Relaxed structures: P-3m1 La2O3(0001) on I4/mmm Tb2O2Te(101)

4 cells of La2O3(0001) on 2 of Tb2O2Te(101), with [11-20] along [010]; the film is strained by −0.2% and −4.1% in the plane and +2.9% along its normal. The learned potential PET-MAD placed the film on the substrate, for up to three pairs of terminations. DFT then relaxed up to 6 Å on each side of the interface, with the rest of the substrate held and the rest of the film rigid, and the same atoms of each slab alone.

The interface (24 La, 60 O, 24 Tb and 12 Te atoms), relaxed in r2SCAN+rVV10:
120
Lattice="3.9171 0 0 0 13.0383 0 0 0 53.76" pbc="T T F"
Tb 0.001 1.574 6.972
O 1.959 2.525 6.976
Tb 1.96 8.093 6.972
O 0 9.045 6.976
Te 3.914 5.758 7.941
Te 1.956 12.277 7.941
O 0 2.284 8.942
O 1.959 8.803 8.942
Tb 1.958 3.325 9.132
Tb 0 9.845 9.132
Tb 0 0.651 10.478
Tb 1.959 7.171 10.478
O 1.959 1.739 10.75
O 0.001 8.258 10.75
Te 0 4.707 11.674
Te 1.959 11.226 11.674
O 0 1.153 12.608
O 1.959 7.673 12.608
Tb 1.959 2.199 12.937
Tb 0 8.718 12.937
Tb 1.959 6.038 14.147
Tb 0 12.558 14.147
O 1.959 0.565 14.476
O 0 7.084 14.476
Te 0 3.53 15.41
Te 1.959 10.05 15.41
O 1.959 6.496 16.344
O 0 13.015 16.344
Tb 1.959 1.022 16.674
Tb 0 7.542 16.674
Tb 1.959 4.862 17.883
Tb 0 11.381 17.883
O 0 5.907 18.212
O 1.959 12.427 18.212
Te 0 2.354 19.146
Te 1.959 8.873 19.146
O 1.959 5.319 20.08
O 0 11.838 20.08
Tb 0 6.365 20.41
Tb 1.959 12.884 20.41
Tb 1.959 3.685 21.619
Tb 0 10.204 21.619
O 0 4.731 21.948
O 1.959 11.25 21.948
Te 0.023 1.207 22.902
Te 1.939 7.727 22.902
O 1.963 4.176 23.836
O 3.912 10.695 23.836
Tb 0.003 5.27 24.088
Tb 1.956 11.79 24.088
Tb 1.964 2.649 25.538
Tb 3.912 9.168 25.537
O 0.009 3.676 25.675
O 1.949 10.196 25.675
Te 3.883 0.251 26.663
Te 1.993 6.77 26.661
Tb 0.015 4.564 27.671
Tb 1.943 11.083 27.672
O 1.959 3.457 27.794
O 3.917 9.976 27.796
O 0.477 5.011 29.846
O 1.482 11.53 29.848
O 3.454 1.784 30.033
O 2.418 8.303 30.032
La 1.493 2.842 30.326
La 0.462 9.362 30.324
La 2.502 6.169 30.708
La 3.377 12.689 30.709
O 1.384 0.661 32.044
O 0.571 7.179 32.044
O 2.576 4.087 32.238
O 3.299 10.606 32.239
La 2.873 1.937 33.705
La 0.844 5.148 33.727
La 3.006 8.456 33.705
La 1.119 11.666 33.726
O 0.928 2.926 34.429
O 2.809 6.244 34.403
O 1.033 9.445 34.428
O 3.07 12.764 34.401
O 2.939 1.928 36.213
O 0.98 5.188 36.213
O 2.939 8.448 36.213
O 0.98 11.707 36.213
La 0.982 2.969 36.904
La 2.94 6.228 36.904
La 0.982 9.488 36.904
La 2.94 12.748 36.904
O 0.98 0.825 38.449
O 2.939 4.085 38.449
O 0.98 7.344 38.449
O 2.939 10.604 38.449
La 2.941 1.941 39.991
La 0.983 5.2 39.991
La 2.941 8.46 39.991
La 0.983 11.719 39.991
O 0.983 2.981 40.684
O 2.941 6.241 40.684
O 0.983 9.5 40.684
O 2.941 12.76 40.684
O 2.941 1.954 42.451
O 0.982 5.213 42.451
O 2.941 8.473 42.451
O 0.982 11.732 42.451
La 0.979 2.999 43.157
La 2.938 6.259 43.157
La 0.979 9.518 43.157
La 2.938 12.778 43.157
O 0.985 0.868 44.695
O 2.943 4.127 44.695
O 0.985 7.387 44.695
O 2.943 10.646 44.695
La 2.94 2.031 46.267
La 0.982 5.29 46.267
La 2.94 8.55 46.267
La 0.982 11.81 46.267
O 0.984 3.08 46.948
O 2.943 6.34 46.948
O 0.984 9.6 46.948
O 2.943 12.859 46.948

The strained slab of P-3m1 La2O3(0001) alone (24 La and 36 O atoms), relaxed in r2SCAN+rVV10:
60
Lattice="3.9171 0 0 0 13.0383 0 0 0 30.24" pbc="T T F"
O 2.937 2.035 6.644
O 0.978 5.294 6.644
O 2.936 8.554 6.643
O 0.98 11.814 6.644
La 0.977 3.079 7.308
La 2.936 6.339 7.308
La 0.977 9.598 7.308
La 2.938 12.858 7.308
O 0.978 0.983 8.863
O 2.939 4.242 8.863
O 0.978 7.502 8.863
O 2.941 10.762 8.863
La 2.937 2.117 10.4
La 0.978 5.377 10.4
La 2.937 8.637 10.401
La 0.978 11.896 10.4
O 0.978 3.161 11.096
O 2.937 6.42 11.096
O 0.979 9.68 11.097
O 2.937 12.939 11.096
O 2.936 2.135 12.886
O 0.978 5.394 12.886
O 2.936 8.654 12.886
O 0.978 11.913 12.886
La 0.979 3.175 13.577
La 2.938 6.434 13.577
La 0.979 9.694 13.577
La 2.938 12.954 13.577
O 0.977 1.031 15.122
O 2.936 4.291 15.122
O 0.977 7.551 15.122
O 2.936 10.81 15.122
La 2.938 2.147 16.665
La 0.98 5.406 16.665
La 2.938 8.666 16.665
La 0.98 11.926 16.665
O 0.98 3.187 17.358
O 2.938 6.447 17.358
O 0.98 9.706 17.358
O 2.938 12.966 17.358
O 2.938 2.16 19.125
O 0.98 5.419 19.125
O 2.938 8.679 19.125
O 0.98 11.939 19.125
La 0.977 3.205 19.83
La 2.935 6.465 19.83
La 0.977 9.724 19.83
La 2.935 12.984 19.83
O 0.982 1.074 21.368
O 2.941 4.333 21.368
O 0.982 7.593 21.368
O 2.941 10.853 21.368
La 2.938 2.237 22.94
La 0.979 5.497 22.94
La 2.938 8.756 22.94
La 0.979 12.016 22.94
O 2.94 0.027 23.621
O 0.982 3.287 23.621
O 2.94 6.546 23.621
O 0.982 9.806 23.621
